Relaxed structures: R-3m CsICl2(11-20) on Fd-3m Si(100)

3 cells of CsICl2(11-20) on 9 of Si(100), with [2-201] along [01-3]; the film is strained by +3.7% and −3.3% in the plane and −0.8% along its normal. The learned potential PET-MAD placed the film on the substrate, for up to three pairs of terminations. DFT then relaxed up to 6 Å on each side of the interface, with the rest of the substrate held and the rest of the film rigid, and the same atoms of each slab alone.

The interface (36 Cl, 18 Cs, 18 H, 18 I and 153 Si atoms), relaxed in r2SCAN+rVV10:
243
Lattice="3.8403 7.6806 0 -15.3612 3.8403 0 0 0 56" pbc="T T F"
H -5.758 1.659 6.985
H -1.917 1.659 6.985
H -13.438 5.5 6.985
H -9.598 5.5 6.985
H -5.758 5.5 6.985
H -1.917 5.5 6.985
H 1.923 5.5 6.985
H -9.598 9.34 6.985
H -5.758 9.34 6.985
H -13.447 3.691 8.135
H -9.606 3.691 8.135
H -5.766 3.69 8.135
H -1.926 3.691 8.135
H -13.447 7.531 8.135
H -9.606 7.531 8.135
H -5.766 7.531 8.135
H -1.926 7.531 8.135
H 1.915 7.531 8.135
Si -5.761 2.223 8.359
Si -1.921 2.223 8.359
Si -13.441 6.063 8.359
Si -9.601 6.063 8.359
Si -5.761 6.063 8.359
Si -1.921 6.063 8.359
Si 1.92 6.063 8.359
Si -9.601 9.904 8.359
Si -5.761 9.904 8.359
Si -3.842 1.895 9.65
Si -0.001 1.895 9.65
Si -11.522 5.736 9.65
Si -7.682 5.736 9.65
Si -3.842 5.736 9.65
Si -0.001 5.736 9.65
Si -11.522 9.576 9.65
Si -7.682 9.576 9.65
Si -3.842 9.576 9.65
Si -11.521 3.818 11.006
Si -7.68 3.818 11.006
Si -3.84 3.818 11.006
Si 0 3.818 11.006
Si -11.521 7.658 11.006
Si -7.68 7.658 11.006
Si -3.84 7.658 11.006
Si 0 7.658 11.006
Si -11.521 11.498 11.006
Si -13.441 3.842 12.362
Si -9.601 3.842 12.362
Si -5.761 3.842 12.362
Si -1.921 3.842 12.362
Si 1.92 3.842 12.362
Si -9.601 7.683 12.362
Si -5.761 7.683 12.362
Si -1.921 7.683 12.362
Si 1.92 7.683 12.362
Si -5.76 1.92 13.717
Si -1.92 1.92 13.717
Si -13.441 5.76 13.717
Si -9.601 5.76 13.717
Si -5.76 5.76 13.717
Si -1.92 5.76 13.717
Si 1.92 5.76 13.717
Si -9.601 9.601 13.717
Si -5.76 9.601 13.717
Si -7.681 1.92 15.075
Si -3.84 1.92 15.075
Si 0 1.92 15.075
Si -11.521 5.76 15.075
Si -7.681 5.76 15.075
Si -3.84 5.76 15.075
Si 0 5.76 15.075
Si -11.521 9.601 15.075
Si -7.681 9.601 15.075
Si 0 0 16.432
Si -11.521 3.84 16.432
Si -7.681 3.84 16.432
Si -3.84 3.84 16.432
Si 0 3.84 16.432
Si -11.521 7.681 16.432
Si -7.681 7.681 16.432
Si -3.84 7.681 16.432
Si 0 7.681 16.432
Si -13.441 3.84 17.79
Si -9.601 3.84 17.79
Si -5.76 3.84 17.79
Si -1.92 3.84 17.79
Si 1.92 3.84 17.79
Si -9.601 7.681 17.79
Si -5.76 7.681 17.79
Si -1.92 7.681 17.79
Si 1.92 7.681 17.79
Si -5.76 1.92 19.148
Si -1.92 1.92 19.148
Si -13.441 5.76 19.148
Si -9.601 5.76 19.148
Si -5.76 5.76 19.148
Si -1.92 5.76 19.148
Si 1.92 5.76 19.148
Si -9.601 9.601 19.148
Si -5.76 9.601 19.148
Si -7.681 1.92 20.506
Si -3.84 1.92 20.506
Si 0 1.92 20.506
Si -11.521 5.76 20.506
Si -7.681 5.76 20.506
Si -3.84 5.76 20.506
Si 0 5.76 20.506
Si -11.521 9.601 20.506
Si -7.681 9.601 20.506
Si 0 0 21.863
Si -11.521 3.84 21.863
Si -7.681 3.84 21.863
Si -3.84 3.84 21.863
Si 0 3.84 21.863
Si -11.521 7.681 21.863
Si -7.681 7.681 21.863
Si -3.84 7.681 21.863
Si 0 7.681 21.863
Si -13.441 3.84 23.221
Si -9.601 3.84 23.221
Si -5.76 3.84 23.221
Si -1.92 3.84 23.221
Si 1.92 3.84 23.221
Si -9.601 7.681 23.221
Si -5.76 7.681 23.221
Si -1.92 7.681 23.221
Si 1.92 7.681 23.221
Si -5.76 1.92 24.579
Si -1.92 1.92 24.579
Si -13.441 5.76 24.579
Si -9.601 5.76 24.579
Si -5.76 5.76 24.579
Si -1.92 5.76 24.579
Si 1.92 5.76 24.579
Si -9.601 9.601 24.579
Si -5.76 9.601 24.579
Si -3.839 1.852 25.941
Si -7.67 1.96 25.942
Si -0.002 1.987 25.922
Si -11.517 5.705 25.942
Si -3.838 5.699 25.93
Si -0.002 5.83 25.939
Si -11.527 9.56 25.9
Si -7.69 5.828 25.95
Si -7.68 9.599 25.966
Si -0.006 0.006 27.158
Si -3.812 7.652 27.223
Si -3.833 3.749 27.282
Si -7.666 3.91 27.292
Si 0.01 3.946 27.286
Si -11.52 7.628 27.259
Si -11.518 3.807 27.373
Si -7.673 7.72 27.395
Si -0.013 7.679 27.422
Si -13.537 3.846 28.616
Si -5.752 3.797 28.639
Si 2.02 7.676 28.641
Si -9.581 3.907 28.74
Si -1.908 3.873 28.652
Si 1.937 3.873 28.652
Si -9.657 7.705 28.696
Si -5.669 7.679 28.687
Si -1.992 7.721 28.748
Si -4.735 9.654 29.512
Si -1.213 1.94 29.816
Si -5.047 5.711 29.821
Si -14.118 5.781 29.817
Si -2.633 5.763 29.855
Si 2.595 5.772 29.908
Si -10.336 9.644 29.868
Si -6.3 1.965 30.045
Si -10.095 5.805 29.972
Cl -2.03 1.865 31.74
Cl -5.861 5.616 31.734
Cl -13.357 5.71 31.756
Cl -9.597 9.789 31.804
I 1.825 5.625 32.237
I -9.365 6.179 32.273
Cl -4.26 9.037 33.153
I -2.902 6.844 33.382
Cl -1.776 4.608 33.751
Cs -5.022 2.823 33.895
Cs -10.774 3.241 34.255
Cs 0.144 1.584 34.559
Cl -8.164 7.986 34.774
Cl 1.652 4.333 35.316
Cl -2.58 8.671 36.789
I -7.807 3.169 36.873
Cl -4.023 4.256 36.893
Cl -9.117 5.295 36.94
Cs -10.839 8.335 36.929
I -2.717 2.019 36.966
Cs -0.745 5.769 37.001
Cs -5.897 7.128 36.996
Cl 2.339 7.507 36.988
I -12.868 4.199 37.061
Cs -0.092 1.276 40.045
Cs -5.213 2.556 40.045
Cs -10.333 3.836 40.045
Cl -1.932 4.243 40.046
I 1.827 5.118 40.044
Cl -7.053 5.523 40.046
I -3.293 6.398 40.044
Cl -12.173 6.803 40.046
Cl 0.465 7.271 40.046
I -8.414 7.678 40.044
Cl -4.656 8.551 40.046
Cl -9.776 9.831 40.046
I -2.653 1.917 43.138
Cl 1.105 2.79 43.14
I -7.774 3.197 43.138
Cl -4.016 4.07 43.14
I -12.894 4.478 43.138
Cl -9.136 5.35 43.14
Cs -0.732 5.756 43.139
Cs -5.853 7.036 43.139
Cl 2.548 7.443 43.14
Cs -10.973 8.316 43.139
Cl -2.572 8.723 43.14
Cl -7.693 10.004 43.14
Cl -1.965 4.229 46.212
I 1.825 5.126 46.209
Cl -7.085 5.509 46.212
I -3.296 6.406 46.209
Cl -12.206 6.789 46.212
Cl 0.49 7.304 46.216
I -8.416 7.686 46.209
Cl -4.631 8.584 46.216
Cl -9.751 9.864 46.216
Cs -0.101 1.283 46.329
Cs -5.221 2.563 46.329
Cs -10.341 3.843 46.329
Cs -0.728 5.769 49.171
Cs -5.849 7.049 49.171
Cs -10.969 8.329 49.171
I -2.656 1.927 49.529
Cl 1.263 2.912 49.484
I -7.777 3.208 49.529
Cl -3.857 4.192 49.484
I -12.897 4.488 49.529
Cl -8.977 5.472 49.484
Cl 2.391 7.349 49.487
Cl -2.729 8.629 49.487
Cl -7.85 9.909 49.487

The strained slab of R-3m CsICl2(11-20) alone (36 Cl, 18 Cs and 18 I atoms), relaxed in r2SCAN+rVV10:
72
Lattice="3.8403 7.6806 0 -15.3612 3.8403 0 0 0 30.24" pbc="T T F"
Cl -1.908 4.472 7.227
I 2.002 5.448 7.182
Cl -7.027 5.752 7.225
I -3.117 6.729 7.174
Cl -12.143 7.031 7.222
Cl 0.796 7.707 7.231
I -8.238 8.006 7.177
Cl -4.32 8.99 7.212
Cl -9.448 10.266 7.229
Cs 0.095 1.616 7.532
Cs -5.032 2.895 7.548
Cs -10.151 4.168 7.541
Cs -0.559 6.079 10.388
Cs -5.677 7.368 10.371
Cs -10.798 8.644 10.389
I -2.484 2.245 10.505
Cl 1.31 3.142 10.494
I -7.604 3.523 10.502
Cl -3.811 4.426 10.498
I -12.724 4.802 10.504
Cl -8.927 5.705 10.49
Cl 2.683 7.75 10.499
Cl -2.44 9.023 10.494
Cl -7.556 10.305 10.5
Cs 0.081 1.593 13.583
Cs -5.039 2.873 13.583
Cs -10.159 4.153 13.583
Cl -1.759 4.56 13.584
I 2.001 5.434 13.582
Cl -6.879 5.84 13.584
I -3.12 6.715 13.582
Cl -11.999 7.12 13.584
Cl 0.638 7.587 13.584
I -8.24 7.995 13.582
Cl -4.482 8.867 13.584
Cl -9.603 10.148 13.584
I -2.48 2.234 16.676
Cl 1.278 3.107 16.678
I -7.6 3.514 16.676
Cl -3.842 4.387 16.678
I -12.72 4.795 16.676
Cl -8.963 5.667 16.678
Cs -0.559 6.073 16.677
Cs -5.679 7.353 16.677
Cl 2.722 7.76 16.678
Cs -10.8 8.633 16.677
Cl -2.399 9.04 16.678
Cl -7.519 10.32 16.678
Cl -1.791 4.546 19.75
I 1.998 5.443 19.747
Cl -6.912 5.826 19.75
I -3.122 6.723 19.747
Cl -12.032 7.106 19.75
I -8.243 8.003 19.747
Cl 0.663 7.621 19.754
Cl -4.457 8.901 19.754
Cl -9.577 10.181 19.754
Cs 0.073 1.6 19.867
Cs -5.047 2.88 19.867
Cs -10.168 4.16 19.867
Cs -0.555 6.085 22.709
Cs -5.675 7.365 22.709
Cs -10.796 8.646 22.709
Cl 1.437 3.228 23.022
Cl -3.683 4.509 23.022
Cl -8.804 5.789 23.022
Cl 2.565 7.666 23.025
Cl -2.555 8.946 23.025
Cl -7.676 10.226 23.025
I -2.483 2.244 23.067
I -7.603 3.525 23.067
I -12.723 4.805 23.067
